Relaxed structures from a DFT study of these cases:
- an O vacancy near the interface of amorphous Al2O3 on amorphous InGaZnO4
- an O vacancy with added H near the interface of amorphous Al2O3 on amorphous InGaZnO4

They can include metastable forms and reference structures, such as a clean host or a free molecule. Learned potentials proposed many of the starting structures, and made any amorphous part.

A periodic cell (Al52Ga20HIn20O157Zn20, net moment 1 μB), relaxed in r2SCAN:
270
Lattice="11 0 0 0 11 0 0 0 25.6374" pbc="T T T"
O 7.585 9.47 0.187
O 0.28 9.918 0.204
Ga 8.383 3.741 0.302
In 2.563 3.948 0.465
Zn 6.984 0.231 0.706
Zn 3.548 0.542 0.687
H 5.687 7.54 0.734
In 9.417 9.072 1.045
Ga 5.663 4.973 1.135
O 9.014 5.312 1.105
O 3.906 5.463 1.128
In 3.539 7.562 1.072
O 1.387 7.731 1.12
O 5.756 3.08 1.163
In 10.974 6.138 1.182
O 3.062 2.216 1.633
O 9.122 2.636 1.589
O 3.337 9.798 1.579
O 0.416 0.942 1.722
Zn 0.029 2.873 1.655
Zn 1.452 9.69 1.831
O 0.998 4.46 2.144
O 5.801 0.217 2.329
O 8.783 10.597 2.419
O 9.65 7.535 2.526
Ga 5.786 2.027 2.616
O 6.382 5.514 2.778
Zn 8.471 5.813 2.974
O 4.341 7.665 3.033
Ga 10.357 0.288 3.075
Ga 2.826 2.023 3.437
Zn 8.871 2.856 3.502
O 0.395 9.72 3.485
In 4.277 9.864 3.483
O 1.068 6.705 3.653
O 7.197 2.027 3.775
O 4.593 2.659 3.895
Zn 5.025 4.681 4.038
Ga 1.341 4.864 3.963
Ga 10.749 7.966 3.964
O 2.889 0.34 4.106
In 7.393 10.884 4.139
O 9.388 4.529 4.238
Zn 2.897 7.098 4.248
O 1.602 2.998 4.347
In 6.036 7.309 4.33
O 10.105 1.453 4.466
O 3.218 5.17 4.533
O 6.025 9.364 4.464
O 7.938 6.835 4.964
Zn 1.607 10.175 5.034
O 2.976 8.815 5.088
Ga 5.669 2.397 5.544
O 6.211 4.178 5.516
O 8.783 10.043 5.471
Zn 0.107 2.973 5.664
O 10.661 8.106 5.76
O 6.535 0.855 5.91
O 0.86 4.931 5.879
In 8.323 4.929 5.978
O 5.032 6.796 6.126
In 2.774 4.074 6.408
In 9.769 0.556 6.474
O 4.093 2.332 6.593
In 8.668 8.216 6.587
O 0.836 10.754 6.725
Zn 0.293 6.539 6.76
In 3.861 8.292 6.938
O 9.659 2.669 6.975
Zn 2.682 0.939 7.127
O 1.453 2.552 7.183
O 4.107 10.399 7.309
Zn 5.658 5.409 7.403
O 9.408 6.287 7.387
O 1.742 7.694 7.612
In 6.33 10.808 7.661
O 7.404 4.449 7.803
O 7.02 8.796 7.778
Ga 0.805 9.306 7.907
O 4.002 4.518 8.036
O 8.413 0.421 8.115
In 8.059 2.556 8.498
O 6.049 1.873 8.62
Ga 4.388 2.719 8.562
O 10.104 9.044 8.623
In 0.23 3.068 8.824
Zn 8.52 5.525 9.033
O 3.296 1.185 9.13
O 4.18 8.328 9.052
Ga 3.849 10.227 9.22
O 5.931 6.12 9.291
O 1.934 9.775 9.364
O 10.916 1.126 9.542
O 9.407 3.805 9.636
Zn 2.259 7.612 9.585
In 6.302 8.159 9.66
O 5.671 10.396 9.81
O 1.717 3.9 9.999
In 9.329 10.905 9.961
Zn 1.61 0.525 10.138
Ga 9.992 7.901 10.145
O 8.323 7.07 10.238
O 4.555 3.415 10.386
Ga 4.703 5.284 10.356
O 0.502 6.931 10.384
Zn 6.088 1.268 10.542
O 8.04 1.491 10.575
O 3.209 6.411 10.772
Ga 2.892 2.996 11.183
O 9.777 9.374 11.311
In 1.255 5.346 11.588
O 2.17 1.405 11.719
In 9.163 2.838 11.692
O 3.385 9.366 11.831
O 5.442 5.93 12.032
Zn 7.531 6.273 11.964
Ga 4.23 7.515 11.98
O 5.897 8.491 11.97
O 5.222 1.225 12.241
O 10.935 3.713 12.165
O 8.125 4.528 12.406
Zn 5.014 10.33 12.378
O 2.855 4.227 12.524
O 10.127 1.122 12.793
Ga 0.95 1.297 13.075
Ga 9.802 8.925 13.104
O 8.309 7.736 13.223
Ga 2.287 9.127 13.319
Zn 4.356 4.895 13.435
O 0.556 8.265 13.423
O 3.26 7.357 13.512
Ga 5.935 2.038 13.688
O 0.643 5.581 13.677
O 7.79 2.194 13.799
Ga 6.699 8.437 13.766
Al 10.998 3.99 13.913
O 1.518 10.763 13.916
O 5.872 3.841 14.027
Al 7.754 4.065 14.067
O 6.266 10.194 14.065
O 0.991 2.606 14.345
O 9.491 9.921 14.598
Al 0.67 6.976 14.657
In 9.308 1.05 14.79
O 9.473 3.871 14.845
O 7.467 5.58 15.05
O 3.12 9.247 15.103
O 5.743 7.615 15.227
O 4.135 5.705 15.347
Al 3.659 7.521 15.322
O 5.321 1.45 15.376
O 10.223 7.23 15.614
Al 1.948 10.448 15.648
Al 6.193 10.932 15.665
O 3.07 3.409 15.841
Al 5.831 5.692 15.835
O 1.989 6.785 15.767
Al 8.664 6.48 16.044
Al 1.394 2.538 16.102
Al 2.484 5.063 16.11
Al 9.836 8.968 16.07
O 7.834 0.296 16.23
O 2.239 1.011 16.304
O 10.527 1.878 16.437
Al 4.599 2.764 16.405
O 0.7 4.272 16.368
O 8.196 8.229 16.369
O 0.476 9.668 16.374
Al 9.841 3.583 16.676
O 5.744 4.101 16.782
O 5.544 9.763 16.801
Al 6.515 8.217 16.932
O 8.072 2.808 17.226
O 8.922 5.144 17.21
O 3.975 7.687 17.292
O 6.632 6.391 17.383
Al 7.278 4.317 17.629
O 2.732 10.18 17.706
Al 7.91 1.156 17.77
Al 4.197 9.331 17.843
O 4.296 1.935 17.922
O 2.599 5.226 17.878
Al 2.637 1.059 18.143
O 1.534 2.543 18.103
Al 0.988 9.583 18.083
Al 2.753 6.894 18.331
O 10.287 3.49 18.528
Al 1.136 4.324 18.498
O 10.181 9.084 18.542
O 1.383 7.954 18.572
O 6.492 0.554 18.651
Al 10.89 1.793 18.7
O 6.742 8.506 18.718
O 9.326 0.812 18.762
O 0.855 0.184 18.864
O 0.108 5.751 18.861
Al 7.204 6.79 19.146
Al 9.458 5.042 19.21
O 7.455 4.738 19.345
O 8.938 6.832 19.342
Al 10.692 7.433 19.264
Al 5.116 1.531 19.463
O 4.557 9.364 19.635
Al 9.491 10.294 19.647
Al 6.389 9.985 19.778
O 3.341 0.904 19.889
O 3.475 6.758 19.943
O 1.871 4.257 20.299
O 5.964 6.405 20.376
O 0.435 1.896 20.49
O 5.959 2.828 20.467
O 7.999 10.176 20.502
Al 0.972 0.179 20.739
Al 4.849 7.78 20.727
Al 6.157 4.645 20.8
O 5.577 0.367 20.877
O 9.754 4.716 20.946
O 2.089 9.747 20.869
Al 3.763 10.498 20.934
Al 2.939 5.478 21.028
O 0.105 7.47 20.994
O 10.441 10.343 21.092
Al 1.307 3.027 21.441
O 6.198 8.793 21.472
O 4.38 4.63 21.691
Al 6.602 1.668 21.795
Al 0.053 5.779 21.802
Al 1.665 8.154 21.768
O 3.631 8.18 22.023
O 1.823 6.273 22.146
Al 7.602 9.621 22.125
O 8.253 2.361 22.237
Al 8.866 4.206 22.394
O 7.164 4.862 22.355
O 2.689 2.456 22.482
O 1.002 0.431 22.554
O 0.446 3.986 22.622
O 3.867 10.934 22.743
Al 4.14 3.361 22.908
Al 10.606 10.221 22.879
O 7.02 0.121 22.997
O 9.047 9.056 22.998
O 5.596 2.359 23.118
O 9.78 5.932 23.092
Al 2.469 0.855 23.302
O 0.757 8.827 23.267
Al 4.147 7.937 23.653
Al 5.362 10.857 23.704
Al 8.68 1.695 23.846
Al 6.599 5.739 23.793
Al 9.29 7.452 23.78
O 5.091 6.524 23.918
O 9.987 0.526 24.171
O 9.316 3.536 24.192
O 5.367 9.159 24.211
Al 0.107 3.943 24.314
O 7.607 7.135 24.28
O 4.079 3.459 24.678
O 2.832 8.097 24.77
O 2.158 0.553 24.966
Al 5.699 2.547 25.005
Al 1.036 8.4 25.009
O 5.194 0.772 25.221
O 7.5 1.943 25.173
O 6.722 4.602 25.189
O 1.004 5.162 25.192
O 10.28 7.655 25.233
Al 6.539 8.252 25.153
O 0.585 2.583 25.329
Al 0.441 0.749 25.484

A periodic cell (Al52Ga20HIn20O157Zn20, net moment 1 μB), relaxed in r2SCAN:
270
Lattice="11 0 0 0 11 0 0 0 25.6374" pbc="T T T"
Ga 8.386 3.805 0.144
O 0.223 9.917 0.216
Al 5.885 10.085 0.289
O 7.656 10.209 0.327
In 2.611 3.965 0.474
Zn 3.405 0.5 0.701
H 5.444 8.516 0.861
In 9.261 9.007 0.919
In 3.642 7.617 0.984
O 1.447 7.662 1.033
O 3.954 5.489 1.124
In 0.012 6.13 1.107
O 5.77 3.03 1.176
Ga 5.69 4.933 1.159
O 9.126 5.191 1.159
Zn 8.155 0.853 1.262
O 9.061 2.566 1.49
Zn 10.987 2.881 1.622
O 3.167 9.779 1.629
O 0.38 0.962 1.749
O 3.103 2.201 1.652
Zn 1.328 9.51 1.822
O 5.436 10.971 1.946
O 1.013 4.415 2.111
Ga 5.639 1.737 2.433
O 9.66 7.501 2.478
O 8.992 10.429 2.591
O 6.42 5.492 2.793
Zn 8.516 5.747 2.957
O 4.377 7.612 3.027
Ga 10.534 0.234 3.209
O 7.308 1.499 3.192
In 4.274 9.779 3.449
Ga 2.845 1.933 3.451
Zn 8.757 2.723 3.506
O 1.109 6.649 3.615
O 0.483 9.633 3.565
O 4.689 2.461 3.859
Ga 1.376 4.798 3.91
Ga 10.755 7.88 3.936
Zn 5.092 4.557 4.013
O 2.938 0.279 4.186
O 9.319 4.365 4.215
Zn 2.943 7.014 4.201
O 1.622 2.925 4.331
In 6.092 7.266 4.298
In 7.622 10.726 4.322
O 6.112 9.342 4.357
O 10.053 1.394 4.543
O 3.271 5.063 4.482
O 7.99 6.79 4.975
O 3.069 8.709 5.111
Zn 1.69 10.041 5.074
O 6.34 3.96 5.381
Ga 5.611 2.276 5.572
Zn 0.05 2.88 5.608
O 10.699 7.997 5.731
O 0.839 4.851 5.801
O 8.885 10.034 5.789
O 6.687 0.872 5.902
In 8.31 4.873 5.965
O 5.109 6.705 6.107
In 2.742 3.994 6.344
O 4.051 2.244 6.558
Zn 0.341 6.451 6.733
In 8.764 8.13 6.706
O 0.947 10.659 6.761
In 9.893 0.491 6.869
In 3.966 8.217 6.947
Zn 2.679 0.85 7.087
O 9.656 2.63 7.063
O 1.425 2.498 7.151
O 4.221 10.333 7.312
O 9.456 6.157 7.378
Zn 5.646 5.404 7.476
O 1.825 7.569 7.597
In 6.417 10.778 7.693
O 7.367 4.442 7.799
O 7.006 8.726 7.777
Ga 0.874 9.166 7.892
O 3.981 4.454 7.959
O 8.396 0.389 8.395
In 8.015 2.562 8.543
Ga 4.34 2.683 8.533
O 10.156 8.851 8.483
O 6.006 1.854 8.58
In 0.208 3.079 8.777
Zn 8.514 5.523 9.029
O 3.285 1.134 9.068
O 4.214 8.266 9.067
Ga 3.876 10.166 9.21
O 10.888 1.037 9.304
O 1.966 9.705 9.348
O 5.926 6.073 9.351
Zn 2.276 7.522 9.581
O 9.417 3.836 9.661
In 6.323 8.138 9.677
O 5.66 10.386 9.871
Zn 1.589 0.506 9.99
O 1.646 3.908 10.016
Ga 9.996 7.926 10.11
O 8.32 7.079 10.229
In 9.338 0.19 10.415
O 4.499 3.384 10.374
Ga 4.71 5.247 10.429
O 0.492 6.93 10.407
Zn 5.987 1.321 10.529
O 7.903 1.727 10.657
O 3.202 6.358 10.804
Ga 2.831 3.002 11.183
O 9.757 9.362 11.302
O 2.099 1.386 11.599
In 1.186 5.332 11.629
In 9.13 3.033 11.719
O 3.411 9.332 11.803
Zn 7.515 6.372 11.991
Ga 4.227 7.491 11.993
O 5.92 8.443 11.999
O 5.42 5.9 12.087
O 5.176 1.216 12.255
O 10.958 3.651 12.309
Zn 5.04 10.308 12.322
O 10.058 1.001 12.455
O 8.111 4.653 12.476
O 2.803 4.183 12.572
Ga 0.857 1.257 12.924
Ga 9.807 8.959 13.12
O 8.317 7.788 13.268
Ga 2.289 9.119 13.278
O 0.545 8.29 13.421
Zn 4.327 4.854 13.468
O 3.238 7.36 13.512
Ga 5.951 2.013 13.675
O 7.818 2.203 13.75
O 0.535 5.628 13.65
Ga 6.695 8.461 13.811
O 1.508 10.767 13.817
O 5.871 3.813 14.035
Al 0.035 4.003 14.109
Al 7.719 4.099 14.1
O 6.276 10.223 14.066
O 0.752 2.365 14.358
O 9.526 10 14.611
Al 0.636 7.005 14.655
In 9.325 1.113 14.788
O 9.396 3.823 14.888
O 7.442 5.621 15.069
O 3.109 9.274 15.074
O 5.721 7.642 15.25
O 4.121 5.72 15.345
Al 3.631 7.544 15.321
O 5.331 1.47 15.376
O 10.211 7.283 15.642
Al 1.925 10.485 15.552
O 1.971 6.798 15.74
Al 6.195 10.954 15.672
O 3.058 3.407 15.768
Al 5.811 5.75 15.861
O 0.678 4.269 15.997
Al 1.383 2.524 16.067
Al 2.452 5.067 16.061
Al 8.644 6.532 16.055
Al 9.84 9.027 16.12
O 7.83 0.358 16.232
O 2.237 1.01 16.282
O 0.503 9.708 16.34
Al 4.598 2.797 16.381
O 8.174 8.288 16.35
O 10.496 1.899 16.543
Al 9.763 3.596 16.704
O 5.726 4.149 16.79
O 5.543 9.787 16.807
Al 6.515 8.255 16.957
O 8.913 5.187 17.213
O 8.04 2.859 17.291
O 3.959 7.701 17.296
O 6.634 6.43 17.404
Al 7.249 4.386 17.665
O 2.762 10.214 17.735
Al 7.883 1.189 17.79
O 2.521 5.233 17.834
O 4.292 1.98 17.905
Al 4.206 9.345 17.86
O 1.543 2.616 18.029
Al 1.025 9.627 18.048
Al 2.641 1.084 18.12
Al 2.74 6.897 18.336
O 10.322 3.556 18.502
O 1.38 7.982 18.523
O 10.176 9.129 18.462
Al 10.869 1.816 18.607
O 6.473 0.578 18.675
Al 1.173 4.328 18.654
O 6.745 8.544 18.736
O 0.863 0.243 18.8
O 9.3 0.839 18.773
O 0.137 5.775 18.895
Al 9.465 5.092 19.232
Al 7.217 6.834 19.178
Al 10.718 7.477 19.245
O 8.961 6.89 19.321
O 7.464 4.819 19.373
Al 5.098 1.567 19.462
Al 9.464 10.298 19.623
O 4.568 9.395 19.652
Al 6.389 10.011 19.832
O 3.362 0.929 19.87
O 3.47 6.776 19.956
O 1.934 4.268 20.332
O 0.458 1.959 20.412
O 5.96 2.903 20.431
O 5.964 6.468 20.4
O 8.007 10.15 20.526
Al 0.945 0.232 20.685
Al 4.844 7.825 20.771
O 2.043 9.78 20.804
O 5.622 0.423 20.924
Al 6.166 4.726 20.873
Al 3.699 10.489 20.914
O 9.755 4.756 20.953
O 0.146 7.529 20.962
O 10.442 10.375 21.039
Al 2.969 5.513 21.088
Al 1.3 3.038 21.455
O 6.185 8.854 21.515
Al 6.661 1.775 21.689
O 4.399 4.631 21.717
Al 0.071 5.841 21.791
Al 1.694 8.202 21.774
O 3.65 8.31 22.038
O 8.251 2.459 22.215
O 1.838 6.332 22.15
Al 7.621 9.608 22.188
O 7.131 4.946 22.431
O 0.958 0.51 22.493
O 2.675 2.495 22.507
Al 8.858 4.333 22.453
O 0.486 4.042 22.605
O 3.788 0 22.662
Al 10.608 10.241 22.835
Al 4.155 3.348 22.915
O 7.193 0.234 22.975
O 9.819 6.029 23.034
O 9.109 9.101 22.987
O 5.533 2.18 23.073
O 0.799 8.902 23.246
Al 2.415 0.883 23.28
Al 5.366 0.143 23.469
Al 8.496 1.468 23.707
Al 4.31 8.176 23.69
Al 9.252 7.48 23.783
Al 6.592 5.973 23.892
O 5.006 6.612 23.874
O 9.96 0.533 24.139
O 9.36 3.734 24.167
O 5.412 9.507 24.227
Al 0.136 3.939 24.293
O 7.669 7.222 24.333
O 4.136 3.433 24.68
O 2.9 8.286 24.745
O 2.099 0.547 24.936
Al 5.713 2.513 25.044
Al 1.08 8.451 24.973
O 7.511 2.109 25.056
O 5.172 0.752 25.183
O 6.714 4.715 25.239
O 1.082 5.131 25.166
O 10.308 7.669 25.213
O 0.544 2.567 25.329
Al 0.39 0.738 25.479

A periodic cell (Al52Ga20HIn20O157Zn20, net moment 1 μB), relaxed in r2SCAN:
270
Lattice="11 0 0 0 11 0 0 0 25.6374" pbc="T T T"
O 7.59 9.475 0.187
O 0.279 9.923 0.216
Ga 8.383 3.748 0.311
In 2.566 3.949 0.474
Zn 6.989 0.234 0.713
Zn 3.55 0.539 0.687
H 5.686 7.547 0.731
Ga 5.666 4.973 1.142
O 9.021 5.318 1.109
O 3.91 5.466 1.13
In 3.543 7.565 1.074
O 1.392 7.735 1.12
In 9.419 9.074 1.052
O 5.765 3.08 1.168
In 10.982 6.143 1.181
O 3.068 2.213 1.634
O 9.12 2.641 1.596
O 3.34 9.798 1.582
O 0.416 0.946 1.733
Zn 0.027 2.877 1.665
Zn 1.456 9.69 1.841
O 1.002 4.462 2.143
O 5.804 0.217 2.329
O 8.787 10.597 2.43
O 9.657 7.537 2.529
Ga 5.789 2.025 2.621
O 6.389 5.512 2.784
Zn 8.478 5.814 2.981
O 4.349 7.665 3.035
Ga 10.362 0.288 3.089
Ga 2.831 2.019 3.439
Zn 8.87 2.853 3.511
O 0.399 9.719 3.493
In 4.284 9.862 3.486
O 1.076 6.703 3.654
O 7.197 2.024 3.785
O 4.596 2.658 3.9
Zn 5.032 4.68 4.046
Ga 1.346 4.861 3.965
Ga 10.755 7.963 3.97
O 2.894 0.336 4.108
O 9.392 4.527 4.244
Zn 2.905 7.096 4.248
In 7.403 10.883 4.156
O 1.6 2.994 4.34
In 6.044 7.31 4.337
O 10.103 1.45 4.481
O 3.222 5.165 4.535
O 6.033 9.364 4.466
O 7.947 6.835 4.969
Zn 1.615 10.169 5.039
O 2.986 8.81 5.093
Ga 5.678 2.393 5.549
O 6.216 4.176 5.524
O 8.793 10.043 5.488
Zn 0.111 2.964 5.664
O 10.669 8.099 5.765
O 6.547 0.854 5.924
O 0.864 4.923 5.879
In 8.328 4.932 5.984
O 5.037 6.787 6.128
In 2.781 4.068 6.409
In 9.777 0.551 6.501
O 4.101 2.327 6.594
In 8.681 8.217 6.604
O 0.846 10.745 6.73
Zn 0.3 6.53 6.763
In 3.867 8.282 6.944
O 9.672 2.665 6.995
Zn 2.693 0.928 7.122
O 1.463 2.545 7.179
O 4.118 10.387 7.315
Zn 5.663 5.398 7.408
O 9.415 6.28 7.393
O 1.749 7.681 7.615
In 6.336 10.805 7.674
O 7.413 4.444 7.81
O 7.021 8.79 7.781
Ga 0.809 9.293 7.908
O 4.002 4.511 8.042
O 8.414 0.417 8.138
In 8.063 2.556 8.518
O 6.05 1.873 8.63
Ga 4.386 2.711 8.568
O 10.104 9.031 8.613
In 0.229 3.063 8.812
Zn 8.53 5.52 9.041
O 3.299 1.172 9.12
O 4.185 8.316 9.058
Ga 3.853 10.212 9.226
O 5.929 6.109 9.294
O 1.937 9.761 9.364
O 10.918 1.115 9.517
Zn 2.253 7.592 9.59
O 9.422 3.81 9.654
In 6.305 8.149 9.661
O 5.673 10.391 9.821
O 1.694 3.893 10.016
In 9.327 10.923 9.996
Zn 1.613 0.523 10.111
Ga 9.99 7.899 10.14
O 8.319 7.069 10.239
O 4.538 3.409 10.394
Ga 4.693 5.277 10.352
O 0.491 6.917 10.384
Zn 6.088 1.272 10.55
O 8.04 1.516 10.585
O 3.2 6.396 10.776
Ga 2.878 2.995 11.197
O 9.771 9.368 11.307
In 1.212 5.322 11.604
O 2.167 1.391 11.699
In 9.179 2.852 11.716
O 3.39 9.354 11.818
O 5.436 5.921 12.033
Zn 7.53 6.277 11.968
Ga 4.227 7.504 11.975
O 5.899 8.479 11.972
O 5.208 1.219 12.24
O 10.948 3.679 12.255
O 8.113 4.532 12.407
Zn 5.016 10.321 12.367
O 2.835 4.217 12.547
O 10.105 1.067 12.756
Ga 0.925 1.269 13.032
Ga 9.8 8.938 13.105
O 8.311 7.741 13.231
Ga 2.292 9.119 13.308
Zn 4.352 4.888 13.429
O 0.552 8.276 13.42
O 3.259 7.358 13.51
Ga 5.925 2.033 13.683
O 0.612 5.603 13.661
O 7.779 2.182 13.774
Ga 6.697 8.435 13.766
O 1.526 10.751 13.895
O 5.867 3.836 14.037
Al 0.053 3.991 14.037
Al 7.748 4.055 14.063
O 6.262 10.19 14.064
O 0.974 2.511 14.345
O 9.492 9.932 14.604
Al 0.663 6.987 14.651
In 9.311 1.066 14.777
O 9.442 3.812 14.848
O 7.472 5.575 15.051
O 3.124 9.245 15.105
O 5.744 7.608 15.229
O 4.128 5.702 15.345
Al 3.653 7.517 15.319
O 5.318 1.447 15.376
O 10.222 7.239 15.619
Al 1.945 10.449 15.624
Al 6.194 10.932 15.663
O 3.073 3.404 15.829
Al 5.828 5.689 15.824
O 1.984 6.789 15.76
Al 8.661 6.49 16.041
Al 1.409 2.525 16.084
O 0.672 4.268 16.126
Al 2.458 5.055 16.081
Al 9.838 8.977 16.071
O 7.833 0.315 16.223
O 2.247 0.998 16.309
Al 4.603 2.766 16.4
O 8.194 8.238 16.37
O 0.482 9.671 16.369
O 10.534 1.873 16.487
Al 9.833 3.584 16.667
O 5.745 4.104 16.784
O 5.546 9.759 16.8
Al 6.515 8.215 16.929
O 8.078 2.823 17.245
O 8.937 5.156 17.207
O 3.972 7.676 17.294
O 6.642 6.386 17.381
Al 7.28 4.337 17.626
O 2.741 10.178 17.724
Al 7.906 1.165 17.768
Al 4.199 9.322 17.841
O 4.299 1.944 17.922
O 2.537 5.214 17.856
Al 2.642 1.062 18.138
O 1.546 2.578 18.069
Al 0.998 9.59 18.076
Al 2.738 6.882 18.32
O 10.324 3.519 18.508
O 10.188 9.098 18.543
O 6.49 0.557 18.649
Al 10.887 1.793 18.634
Al 1.163 4.309 18.624
O 1.381 7.957 18.57
O 6.737 8.503 18.718
O 0.863 0.202 18.841
O 9.321 0.823 18.761
O 0.132 5.753 18.911
Al 7.209 6.792 19.147
Al 9.464 5.053 19.207
O 7.465 4.75 19.345
O 8.947 6.842 19.332
Al 10.698 7.447 19.271
Al 5.119 1.539 19.462
O 4.556 9.365 19.636
Al 9.489 10.306 19.645
Al 6.388 9.987 19.776
O 3.337 0.919 19.89
O 3.474 6.741 19.93
O 1.907 4.239 20.337
O 5.966 6.407 20.375
O 0.447 1.919 20.452
O 5.964 2.834 20.469
O 7.999 10.175 20.497
Al 0.974 0.201 20.72
Al 4.848 7.782 20.719
Al 6.165 4.65 20.807
O 5.575 0.373 20.874
O 9.753 4.722 20.945
O 2.088 9.761 20.866
Al 3.763 10.509 20.928
O 0.097 7.493 21.004
Al 2.952 5.489 21.055
O 10.445 10.365 21.085
Al 1.305 3.007 21.468
O 6.196 8.796 21.47
O 4.391 4.639 21.71
Al 6.606 1.671 21.797
Al 0.044 5.793 21.801
Al 1.661 8.17 21.77
O 3.627 8.167 22.017
O 1.811 6.279 22.146
Al 7.602 9.622 22.122
O 8.258 2.364 22.241
Al 8.873 4.208 22.399
O 7.17 4.866 22.359
O 1.002 0.469 22.536
O 2.697 2.462 22.501
O 0.432 3.98 22.626
O 3.867 10.932 22.741
Al 4.149 3.366 22.921
Al 10.61 10.241 22.871
O 7.019 0.122 22.992
O 9.052 9.065 22.992
O 5.601 2.36 23.122
O 9.776 5.94 23.091
Al 2.472 0.854 23.304
O 0.767 8.857 23.27
Al 4.149 7.939 23.65
Al 5.364 10.859 23.703
Al 6.604 5.743 23.798
Al 9.29 7.462 23.78
Al 8.686 1.703 23.853
O 5.094 6.526 23.918
O 9.994 0.532 24.171
O 9.317 3.541 24.201
O 5.369 9.161 24.207
Al 0.109 3.941 24.323
O 7.608 7.143 24.281
O 4.089 3.462 24.689
O 2.834 8.099 24.768
O 2.155 0.546 24.966
Al 5.703 2.545 25.012
Al 1.039 8.413 25.011
O 5.194 0.771 25.221
O 7.502 1.941 25.176
O 6.729 4.609 25.196
O 1.01 5.163 25.191
O 10.286 7.663 25.229
Al 6.541 8.259 25.154
O 0.587 2.584 25.338
Al 0.443 0.752 25.496
